Relaxed structures: amorphous Si62Ca32Y6 oxynitride with 47% N

A learned potential made each cell by melting and quenching, and DFT then relaxed it at 0 K.

A cell of the glass, with its volume free (Ca14N27O30Si26Y3), relaxed in r2SCAN+rVV10:
100
Lattice="10.9787 0 0 0 10.9787 0 0 0 10.9787" pbc="T T T"
Y 6.175 7.001 0.206
O 4.297 7.93 0.444
Si 0.584 9.273 0.423
O 2.191 6.353 0.727
Ca 9.44 6.881 0.686
N 7.16 4.93 0.768
O 2.154 9.085 0.892
Ca 4.469 1.946 1.089
N 6.23 0.248 1.248
Si 2.97 7.7 1.315
N 1.16 1.955 1.368
Ca 10.065 0.579 1.546
Si 7.457 10.036 1.501
N 7.743 8.333 1.675
Y 10.97 3.972 1.757
N 10.612 9.081 1.806
Si 6.313 4.861 2.226
O 5.531 6.29 2.401
N 5.485 3.45 2.545
O 10.46 5.956 2.53
Si 9.191 8.963 2.695
O 9.258 3.154 2.944
O 2.971 7.693 2.896
N 8.432 10.516 2.899
Si 1.655 1.856 3.054
Ca 6.802 1.228 3.444
N 3.362 1.907 3.384
O 7.465 5.159 3.446
O 0.959 3.274 3.649
Ca 1.382 9.055 3.726
Si 4.369 3.327 3.809
Ca 7.071 7.381 3.794
N 0.922 0.635 4.006
Si 10.295 6.554 4.049
N 9.345 7.962 4.049
Si 8.502 4.088 4.055
O 3.531 4.605 4.274
N 5.106 10.689 4.319
Ca 3.987 6.752 4.571
Si 4.133 1.02 4.727
O 9.64 5.122 4.809
O 0.727 6.845 4.786
Ca 10.174 2.072 4.907
N 5.141 2.417 5.08
N 7.905 3.037 5.22
Ca 1.539 4.76 5.228
O 5.774 8.15 5.352
Si 4.862 9.51 5.49
O 3.362 8.805 5.593
Si 1.324 0.425 5.704
O 0.787 9.852 5.892
N 3.019 0.607 5.98
Si 6.421 2.939 6.136
Ca 9.417 9.187 6.104
O 2.76 6.22 6.684
N 0.495 1.493 6.756
N 8.363 7.233 6.937
N 6.123 4.398 6.98
Ca 8.464 4.896 6.978
N 5.247 10.229 7.118
Y 1.829 8.374 7.192
N 6.659 1.716 7.344
Si 3.734 0.152 7.48
O 1.646 3.977 7.493
Ca 6.287 7.74 7.57
Si 6.642 0.049 7.829
O 10.714 8.366 7.786
Si 0.758 2.62 8.005
Si 2.572 5.259 7.966
Si 9.497 7.357 8.13
N 8.088 10.173 8.058
O 4.082 1.589 8.241
O 10.196 5.878 8.334
O 2.876 10.034 8.325
N 10.21 3.191 8.423
Si 5.489 4.711 8.511
O 3.856 4.617 8.625
Si 5.61 2.007 8.721
O 1.893 6.319 9.034
Ca 9.732 0.89 9.11
O 5.887 6.148 9.126
Si 10.044 4.568 9.338
O 1.33 2.009 9.448
N 6.095 0.561 9.495
N 5.904 3.416 9.638
O 8.411 4.629 9.577
O 8.84 7.932 9.613
Si 7.926 9.336 9.574
O 6.406 8.765 9.765
Ca 4.319 9.935 10.336
Si 1.119 6.338 10.478
O 0.379 7.82 10.542
Si 7.407 3.727 10.564
N 10.961 5.088 10.699
N 0.407 10.791 10.671
Si 7.157 0.79 10.842
Si 1.56 1.082 10.829
O 3.121 0.714 10.927
N 8.095 2.197 10.907
N 8.294 10.422 10.875

A cell of the glass, with its volume free (Ca13N26O29Si26Y2), relaxed in r2SCAN+rVV10:
96
Lattice="10.7053 0 0 0 10.7053 0 0 0 10.7053" pbc="T T T"
Ca 7.213 8.733 -0.001
Si 1.438 6.38 0.532
N 0.334 7.687 0.494
Si 10.209 9.17 0.583
Ca 0.176 2.999 0.651
O 3.239 3.8 0.709
Si 1.934 10.614 0.84
Si 8.112 1.631 0.896
Si 4.068 5.23 0.893
N 7.438 6.597 0.873
N 2.151 1.555 0.975
O 7.057 0.409 1.174
O 7.313 3.022 1.237
O 0.49 5.212 1.227
O 0.378 10.33 1.334
Si 5.381 0.276 1.447
N 2.96 6.486 1.41
N 4.884 1.932 1.749
O 8.997 8.894 1.715
Si 3.241 2.533 1.803
O 2.751 9.598 1.837
Y 9.493 6.706 1.91
N 5.391 4.848 2.033
O 9.102 1.229 2.176
Si 6.028 3.174 2.318
Si 6.696 6.06 2.288
O 5.468 9.977 2.715
O 7.983 5.284 3.016
O 9.695 3.432 3.094
Ca 4.087 8.126 3.146
Ca 7.69 10.095 3.227
N 2.792 3.243 3.256
Ca 1.728 5.354 3.342
N 6.263 7.196 3.52
Si 9.703 1.87 3.573
Ca 1.171 10.001 3.684
O 10.313 5.806 3.814
N 0.524 1.449 3.905
N 6.396 3.109 3.939
Si 9.182 4.708 3.956
Si 1.916 2.262 4.302
O 0.461 8.036 4.622
O 2.787 0.894 4.687
Ca 4.682 4.664 4.675
O 3.141 6.514 4.652
N 8.572 1.522 4.826
Si 6.698 7.252 5.137
O 9.437 9.813 5.11
Si 7.455 2.853 5.201
N 8.63 4.244 5.479
O 1.807 3.358 5.595
Si 9.884 8.272 5.603
N 8.449 7.226 5.661
O 6.472 5.796 5.982
Si 8.749 0.333 6.078
N 5.648 8.274 6.063
Si 3.148 0.406 6.214
N 4.87 0.567 6.15
O 7.305 10.284 6.209
Y 2.031 7.359 6.268
O 2.522 9.603 6.332
Si 8.104 5.619 6.392
O 4.348 3.146 6.454
Si 5.774 9.922 6.457
N 6.967 2.589 6.774
Si 2.749 3.049 6.901
Si 5.447 2.005 7.069
O 10.599 8.43 7.064
O 0.56 5.821 7.288
N 2.435 1.447 7.383
N 9.426 0.657 7.578
Si 5.303 7.792 7.744
Ca 9.078 3.035 7.946
N 3.796 7.062 7.891
O 8.411 5.412 7.963
Ca 0.87 10.343 8.034
N 2.68 4.257 8.109
O 5.184 9.554 8.063
Si 1.12 4.919 8.509
N 5.204 1.61 8.703
Ca 9.888 7.226 8.74
O 6.508 7.436 8.735
Si 3.439 5.71 8.885
O 7.229 10.495 9.117
Si 5.617 0.107 9.241
Si 8.826 0.259 9.157
O 0.14 3.841 9.184
Ca 3.19 2.081 9.611
N 1.842 6.073 9.6
Ca 6.823 5.394 9.715
N 9.56 9.534 9.771
N 4.618 5.533 10.039
O 2.06 10.165 9.972
N 8.937 1.679 10.15
Ca 3.422 8.424 10.401
N 4.989 10.19 10.68

A cell of the glass, with its volume free (Ca13N27O31Si27Y3), relaxed in r2SCAN+rVV10:
101
Lattice="10.9384 0 0 0 10.9384 0 0 0 10.9384" pbc="T T T"
Si 0.857 4.254 0.06
N 2.142 5.348 0.057
Ca 0.871 7.511 0.206
N 6.043 2.351 0.281
N 7.465 4.875 0.393
Si 6.681 8.432 0.364
N 5.458 9.643 0.503
Si 3.22 6.366 1.107
N 10.791 9.35 1.146
Ca 4.292 0.728 1.267
O 9.697 6.167 1.343
Si 9.286 1.022 1.369
O 4.684 5.757 1.367
N 0.199 3.908 1.629
N 0.087 1.083 1.69
O 6.972 7.746 1.825
Si 6.698 2.242 1.878
N 8.458 2.338 1.969
Y 6.465 5.55 2.425
Si 10.83 10.447 2.433
Si 0.521 2.489 2.496
N 2.474 7.055 2.505
O 9.144 10.736 2.546
N 6.268 0.801 2.648
Si 10.241 5.098 2.587
O 2.089 2.151 2.777
O 6.24 3.466 2.854
Ca 5.433 9.077 2.945
Ca 8.791 8.552 3.119
O 2.882 4.533 3.218
O 3.81 10.57 3.17
N 8.769 4.605 3.478
Si 8.867 2.859 3.581
Si 1.992 5.902 3.651
N 0.29 5.791 3.752
O 0.487 10.015 3.831
N 10.571 2.67 3.945
Si 2.785 3.094 3.907
Ca 2.429 8.888 4.068
Si 6.847 0.468 4.19
O 4.1 2.191 4.185
O 7.141 9.799 4.279
Si 3.982 0.529 4.537
O 5.384 5.632 4.661
N 8.073 1.708 4.772
O 4.504 8.115 4.907
Ca 5.899 3.49 5.02
N 8.966 7.768 5.153
N 5.485 0.493 5.4
N 1.992 3.24 5.377
Y 9.493 5.709 5.399
N 2.618 6.07 5.356
O 2.788 10.88 5.397
Si 0.294 3.011 5.526
Si 4.341 6.586 5.502
Ca 0.817 10.797 6.147
Si 9.037 1.156 6.173
O 9.083 10.46 6.246
Si 1.896 4.743 6.316
Si 9.214 8.756 6.447
Ca 6.193 9.076 6.363
N 10.581 1.779 6.457
N 0.164 4.5 6.495
O 7.704 4.394 6.716
O 10.85 8.744 6.903
Si 5.321 0.913 7.109
O 4.778 6.668 7.11
O 5.868 2.548 7.169
O 8.338 1.811 7.536
Si 7.342 3.091 7.606
O 2.651 4.582 7.748
N 8.122 8.237 7.688
O 6.371 10.865 7.83
N 3.846 1.01 7.851
Ca 6.664 6.091 8.323
Ca 10.332 3.283 8.404
Si 0.692 8.84 8.377
N 1.54 10.29 8.443
O 1.464 7.451 8.646
Si 3.144 10.759 8.809
Y 3.263 6.326 8.941
O 4.092 9.379 8.978
Ca 3.473 2.916 9.187
O 7.54 3.468 9.163
Si 8.773 8.115 9.205
O 5.234 4.522 9.538
N 10.304 8.856 9.493
O 8.702 6.521 9.642
Ca 6.961 0.317 9.933
O 1.123 2.934 10.037
O 5.862 7.613 10.057
O 3.062 0.573 10.31
O 10.311 4.747 10.251
Ca 0.841 0.704 10.382
Si 6.448 3.834 10.436
Si 4.494 8.673 10.404
N 8.121 8.936 10.603
N 9.229 0.455 10.718
Si 8.956 5.486 10.923
N 3.274 7.68 10.901
Si 9.651 9.724 10.863

A cell of the glass, with its volume free (Ca14N26O30Si26Y2), relaxed in r2SCAN+rVV10:
98
Lattice="10.8967 0 0 0 10.8967 0 0 0 10.8967" pbc="T T T"
Si 1.188 10.894 0.139
N 2.463 8.046 0.363
Si 4.028 0.353 0.543
O 4.536 4.232 0.748
Ca 8.993 9.453 0.742
N 8.088 6.907 0.781
N 10.554 7.311 0.861
Ca 0.232 4.321 1.031
O 0.33 9.78 0.987
O 2.52 0.071 1.054
O 5.075 6.92 1.243
Si 1.054 8.216 1.281
O 9.306 2.899 1.41
N 7.968 0.627 1.485
Si 6.499 10.554 1.458
Si 6.584 7.275 1.648
N 4.991 0.22 1.902
Si 9.398 6.91 2.109
N 6.757 8.999 2.102
Si 9 1.635 2.339
Ca 7.528 4.246 2.412
O 1.788 5.37 2.393
Ca 3.863 8.691 2.448
N 9.627 5.333 2.578
Ca 4.037 4.989 2.842
O 10.277 0.796 2.943
N 1.417 8.073 2.946
N 9.222 8.316 3.099
N 6.905 6.783 3.33
O 1.953 1.33 3.453
Si 7.597 8.359 3.515
Si 1.585 6.488 3.585
O 8.149 2.153 3.676
Si 0.496 1.571 3.945
Ca 4.021 0.925 4.077
O 5.948 4.283 4.126
Si 10.102 4.812 4.094
N 10.65 3.098 4.294
O 3.581 3.321 4.321
Ca 10.865 9.34 4.294
O 2.941 6.423 4.505
N 0.321 5.93 4.724
N 4.288 9.455 4.69
Si 9.004 2.849 4.908
N 8.685 4.464 5.035
O 7.144 9.065 4.951
Si 4.947 3.48 5.184
N 0.268 0.682 5.419
Si 5.57 8.855 5.446
Y 6.95 5.755 5.492
O 5.517 2.011 5.559
Ca 2.137 4.334 5.826
Ca 2.849 8.177 6.133
O 8.786 1.806 6.197
Si 10.661 6.535 6.295
O 0.504 8.046 6.277
O 9.037 6.861 6.436
Si 9.863 0.605 6.536
N 4.634 4.572 6.459
N 5.648 7.674 6.647
O 9.286 10.015 6.698
Si 1.407 0.793 6.776
O 2.017 10.213 6.923
O 2.25 2.136 6.961
Ca 6.712 1.663 7.355
N 0.565 5.548 7.405
Ca 7.86 8.528 7.531
O 6.896 4.056 7.782
N 10.895 0.759 7.904
Si 5.339 4.498 7.951
O 6.132 10.522 7.952
Y 0.193 9.242 8.068
Si 5.003 7.495 8.237
N 3.413 7.937 8.583
O 10.614 3.26 8.763
O 5.228 5.942 8.758
Si 0.233 4.891 8.897
O 4.623 3.504 9.082
Ca 2.373 2.643 9.198
O 6.089 8.306 9.217
Si 10.391 1.687 9.294
O 9.426 8.278 9.447
Si 5.77 9.939 9.41
N 8.746 1.441 9.508
Ca 8.295 3.844 9.512
O 1.617 9.948 9.664
N 9.831 5.476 9.821
O 1.582 4.686 9.862
Si 2.973 8.921 9.898
N 4.237 10.074 10.172
N 0.62 1.456 10.53
Si 9.456 6.944 10.46
Ca 3.451 5.997 10.556
N 6.788 10.576 10.6
Si 7.605 1.238 10.718
O 3.983 1.824 10.718
Si 5.075 3.079 10.676
N 6.668 2.659 10.803

A cell of the glass, with its volume free (Ca14N27O30Si26Y3), relaxed in r2SCAN+rVV10:
100
Lattice="10.8931 0 0 0 10.8931 0 0 0 10.8931" pbc="T T T"
O 2.348 0.658 0.005
O 6.38 8.263 0.057
N 9.726 10.229 0.131
N 4.196 9.694 0.172
O 4.283 3.899 0.336
Si 2.535 9.945 0.396
O 7.677 1.191 0.582
Si 9.386 0.78 0.889
O 7.689 6.242 0.903
O 8.936 3.841 1.179
O 0.055 7.848 1.217
Si 6.525 7.267 1.37
O 1.347 4.057 1.465
Ca 2.778 2.065 1.589
N 5.071 6.376 1.635
Ca 6.026 10.221 1.586
Si 4.96 4.586 1.715
Si 7.961 4.973 1.894
N 2.128 9.448 2.037
N 6.509 4.147 2.224
Si 1.325 7.938 2.237
N 2.389 6.565 2.27
N 9.668 1.231 2.486
Si 2.177 4.863 2.623
O 6.841 8.246 2.63
N 3.721 4.13 2.8
Si 3.996 6.903 2.836
Ca 7.493 2.08 2.9
N 4.131 0.372 2.98
Ca 10.403 3.623 3.049
O 8.939 5.464 3.066
O 1.369 1.415 3.197
Si 3.176 9.906 3.345
O 6.723 0.066 3.685
Si 10.806 0.888 3.725
N 4.065 8.413 3.699
O 0.777 7.962 3.8
O 1.342 4.592 4.011
Si 5.267 0.667 4.229
O 4.395 6.159 4.333
Ca 9.615 6.991 4.42
O 5.438 2.248 4.514
Ca 2.89 2.668 4.548
O 8.262 3.307 4.53
N 10.501 10.299 4.543
Ca 5.922 4.38 4.588
Y 6.567 8.898 4.902
Si 0.854 9.175 4.95
N 2.371 10.014 4.904
O 10.7 2.008 5.017
Si 3.885 7.487 5.231
O 7.616 7.045 5.502
N 5.03 10.693 5.67
Si 8.63 3.834 6
O 2.556 7.036 6.036
Ca 1.106 5.142 6.191
N 9.543 5.302 6.211
Si 9.927 9.997 6.22
Si 3.383 10.67 6.182
N 0.049 8.563 6.35
O 8.274 9.795 6.263
N 5.051 7.808 6.389
O 3.125 3.967 6.498
O 3.02 1.377 6.574
Ca 7.28 0.932 6.709
Si 10.61 1.865 6.697
N 7.133 4.393 6.724
Si 7.961 6.006 6.696
O 9.093 2.553 6.906
N 10.44 0.299 7.287
Si 2.545 2.746 7.471
N 0.869 2.801 7.495
N 3.198 9.763 7.573
Y 3.917 5.832 7.743
Si 4.603 8.74 7.751
Y 1.599 8.227 8.205
O 1.643 5.97 8.375
N 7.788 6.251 8.372
Si 7.067 4.678 8.538
Ca 10.085 6.115 8.601
N 5.746 9.546 8.713
O 7.635 0.74 8.859
N 5.436 4.585 8.884
N 3.22 2.844 9.026
N 4.052 7.616 9.036
Ca 8.063 9.266 9.088
Ca 4.089 0.425 9.226
Ca 0.485 0.649 9.424
O 10.128 8.109 9.467
N 7.876 3.427 9.6
Si 4.669 3.381 9.707
Si 7.25 1.83 9.941
O 5.602 2.007 10.023
O 10.419 4.516 9.985
Si 5.018 8.655 10.025
Ca 1.689 4.488 10.143
N 1.404 9.252 10.23
Si 9.334 3.51 10.513
O 9.983 1.986 10.698
Si 10.727 8.879 10.785

A cell of the glass, with its volume free (Ca13N26O29Si26Y2), relaxed in r2SCAN+rVV10:
96
Lattice="10.8522 0 0 0 10.8522 0 0 0 10.8522" pbc="T T T"
N 0.42 10.172 0.064
O 9.242 2.481 0.177
Ca 0.475 2.991 0.339
Si 5.763 6.311 0.283
O 9.611 6.008 0.361
Si 8.52 7.34 0.383
Si 6.027 3.241 0.544
O 5.378 9.759 0.614
Si 8.258 1.297 0.692
N 4.383 2.953 0.663
O 1.322 5.186 0.656
O 0.67 7.713 0.675
O 6.298 4.832 0.847
Ca 3.449 8.048 1.095
Si 0.187 6.2 1.233
N 6.981 2.246 1.597
O 5.492 7.147 1.65
N 8.684 0.1 1.817
N 8.323 7.862 1.939
Y 10.17 9.276 2.008
Ca 3.032 4.622 2.172
Y 6.613 9.162 2.329
Ca 4.741 1.138 2.476
O 0.949 3.194 2.561
N 10.819 6.275 2.895
N 2.699 7.056 3.162
Si 7.348 2.863 3.258
O 7.982 4.341 3.341
Ca 6.643 6.074 3.304
Si 8.584 0.383 3.482
O 1.354 0.624 3.468
N 4.263 9.681 3.522
Si 1.721 2.229 3.583
N 3.336 2.617 3.708
O 8.665 1.992 3.824
Si 1.079 7.106 3.826
O 4.604 5.023 3.931
Si 2.963 8.605 3.878
N 1.239 8.943 3.895
O 7.116 10.718 4.003
N 5.963 2.559 4.17
Ca 10.119 4.162 4.185
O 6.229 7.994 4.34
N 9.753 10.299 4.261
Si 4.603 3.49 4.435
Si 0.555 10.404 4.503
Si 5.107 8.988 4.921
O 0.993 2.541 5.04
O 1.022 6.699 5.41
O 3.61 8.259 5.441
Ca 3.218 5.951 5.72
Ca 5.348 1.242 6.074
N 0.994 10.791 6.134
O 4.42 3.697 6.156
Si 1.429 1.599 6.286
N 5.637 9.808 6.289
Ca 8.083 10.332 6.258
O 10.161 4.359 6.504
O 3.011 1.723 6.74
N 1.934 4.25 7.208
Ca 10.532 6.489 7.239
Si 3.276 3.291 7.289
Ca 2.33 8.908 7.387
O 6.884 1.275 7.627
N 0.354 1.968 7.557
Si 0.33 3.695 7.568
Si 5.829 8.912 7.681
Si 0.171 0.27 7.764
N 5.827 7.116 7.755
O 3.136 6.827 7.873
O 8.533 6.277 8.087
N 9.621 10.372 8.075
N 7.409 8.966 8.358
Si 7.344 7.202 8.591
O 1.535 10.647 8.609
O 3.85 3.255 8.817
Si 4.433 7.2 8.767
N 4.524 9.011 8.828
O 0.771 7.902 8.879
O 0.01 4.313 9.063
Si 6.576 1.344 9.198
Si 8.548 9.908 9.298
Ca 2.174 5.384 9.372
N 4.909 0.9 9.592
Ca 8.654 4.433 9.68
O 6.666 2.91 9.858
N 7.719 0.401 10.104
Si 3.771 2.178 10.131
Si 4.583 10.156 10.122
Si 0.143 8.649 10.178
Si 1.735 0.087 10.258
N 4.318 6.405 10.251
N 7.166 6.815 10.28
N 9.264 8.609 10.282
N 2.203 1.671 10.447
O 3.034 9.984 10.683
